Relaxed structures from a DFT study of CH2C adsorbed on Ru/Si-terminated CsCl-type RuSi(110)

They can include metastable forms and reference structures, such as a clean host or a free molecule. Learned potentials proposed many of the starting structures, and made any amorphous part.

A slab (C2H2Ru32Si32), relaxed in rev-vdW-DF2 with the first 32 atoms held:
68
Lattice="10.1525 0 0 -3.3842 9.5719 0 0 0 22.5" pbc="T T F"
Ru 0.846 1.196 6
Si 3.384 1.196 6
Ru 5.922 1.196 6
Si 8.46 1.196 6
Si 0 3.59 6
Ru 2.538 3.59 6
Si 5.076 3.59 6
Ru 7.614 3.59 6
Ru -0.846 5.982 6
Si 1.692 5.982 6
Ru 4.23 5.982 6
Si 6.768 5.982 6
Si -1.692 8.375 6
Ru 0.846 8.375 6
Si 3.384 8.375 6
Ru 5.922 8.375 6
Si 0 0 8.072
Ru 2.538 0 8.072
Si 5.076 0 8.072
Ru 7.614 0 8.072
Ru -0.846 2.393 8.072
Si 1.692 2.393 8.072
Ru 4.23 2.393 8.072
Si 6.768 2.393 8.072
Si -1.692 4.786 8.072
Ru 0.846 4.786 8.072
Si 3.384 4.786 8.072
Ru 5.922 4.786 8.072
Ru -2.538 7.179 8.072
Si 0 7.179 8.072
Ru 2.538 7.179 8.072
Si 5.076 7.179 8.072
Ru 0.833 1.192 10.094
Ru 5.926 1.202 10.088
Ru 2.546 3.574 10.088
Ru 7.639 3.59 10.143
Si 1.702 5.997 10.146
Ru 4.213 5.989 10.076
Ru 0.846 8.362 10.082
Ru 5.895 8.384 10.078
Si 3.395 1.189 10.184
Si 8.461 1.19 10.185
Si 0.019 3.597 10.186
Si 5.069 3.589 10.169
Ru -0.85 5.958 10.156
Si 6.736 6.005 10.171
Si -1.695 8.386 10.161
Si 3.381 8.378 10.185
Ru 7.601 0.021 12.126
Ru 4.267 2.386 12.136
Ru 5.842 4.796 12.112
Ru 2.518 7.153 12.121
Ru 7.574 7.269 12.109
Ru -0.824 9.53 12.118
Si 1.794 2.314 12.217
Ru -0.715 2.356 12.188
Si 6.808 2.422 12.219
Ru 0.95 4.714 12.176
Si 5.063 7.194 12.233
Si 1.687 9.55 12.238
Si 0.021 0.037 12.348
Si 8.223 4.981 12.33
Si -0.017 7.125 12.268
Si 3.368 4.762 12.372
C -0.649 4.159 13.362
C -0.746 3.148 14.331
H 0.143 2.81 14.87
H 8.458 2.976 14.851

A slab (C2H2Ru32Si32), relaxed in rev-vdW-DF2 with the first 32 atoms held:
68
Lattice="10.1525 0 0 -3.3842 9.5719 0 0 0 22.5" pbc="T T F"
Ru 0.846 1.196 6
Si 3.384 1.196 6
Ru 5.922 1.196 6
Si 8.46 1.196 6
Si 0 3.59 6
Ru 2.538 3.59 6
Si 5.076 3.59 6
Ru 7.614 3.59 6
Ru -0.846 5.982 6
Si 1.692 5.982 6
Ru 4.23 5.982 6
Si 6.768 5.982 6
Si -1.692 8.375 6
Ru 0.846 8.375 6
Si 3.384 8.375 6
Ru 5.922 8.375 6
Si 0 0 8.072
Ru 2.538 0 8.072
Si 5.076 0 8.072
Ru 7.614 0 8.072
Ru -0.846 2.393 8.072
Si 1.692 2.393 8.072
Ru 4.23 2.393 8.072
Si 6.768 2.393 8.072
Si -1.692 4.786 8.072
Ru 0.846 4.786 8.072
Si 3.384 4.786 8.072
Ru 5.922 4.786 8.072
Ru -2.538 7.179 8.072
Si 0 7.179 8.072
Ru 2.538 7.179 8.072
Si 5.076 7.179 8.072
Ru 0.854 1.198 10.073
Ru 5.925 1.196 10.075
Ru 7.616 3.59 10.094
Ru -0.834 5.975 10.085
Ru 4.232 5.975 10.073
Ru 0.847 8.375 10.095
Ru 5.917 8.38 10.087
Si 3.386 1.194 10.181
Si 8.459 1.188 10.175
Si -0.018 3.579 10.19
Ru 2.516 3.605 10.15
Si 5.079 3.589 10.181
Si 1.696 6.003 10.19
Si 6.767 5.991 10.173
Si -1.701 8.374 10.173
Si 3.392 8.38 10.176
Ru 7.602 0.009 12.126
Ru 4.319 2.33 12.115
Ru 9.318 2.355 12.111
Ru 5.924 4.805 12.12
Ru 2.578 7.18 12.111
Ru 7.603 7.187 12.116
Ru -0.863 9.564 12.12
Ru 0.744 4.858 12.167
Si 1.693 2.328 12.286
Si 6.8 2.408 12.274
Si 3.445 4.804 12.285
Si 8.437 4.787 12.271
Si -0.008 7.201 12.271
Si 5.097 7.216 12.306
Si 1.69 9.537 12.274
Si 6.741 9.54 12.307
C 2.245 3.796 13.385
C 1.382 4.408 14.316
H 0.606 3.824 14.82
H 1.676 5.335 14.819
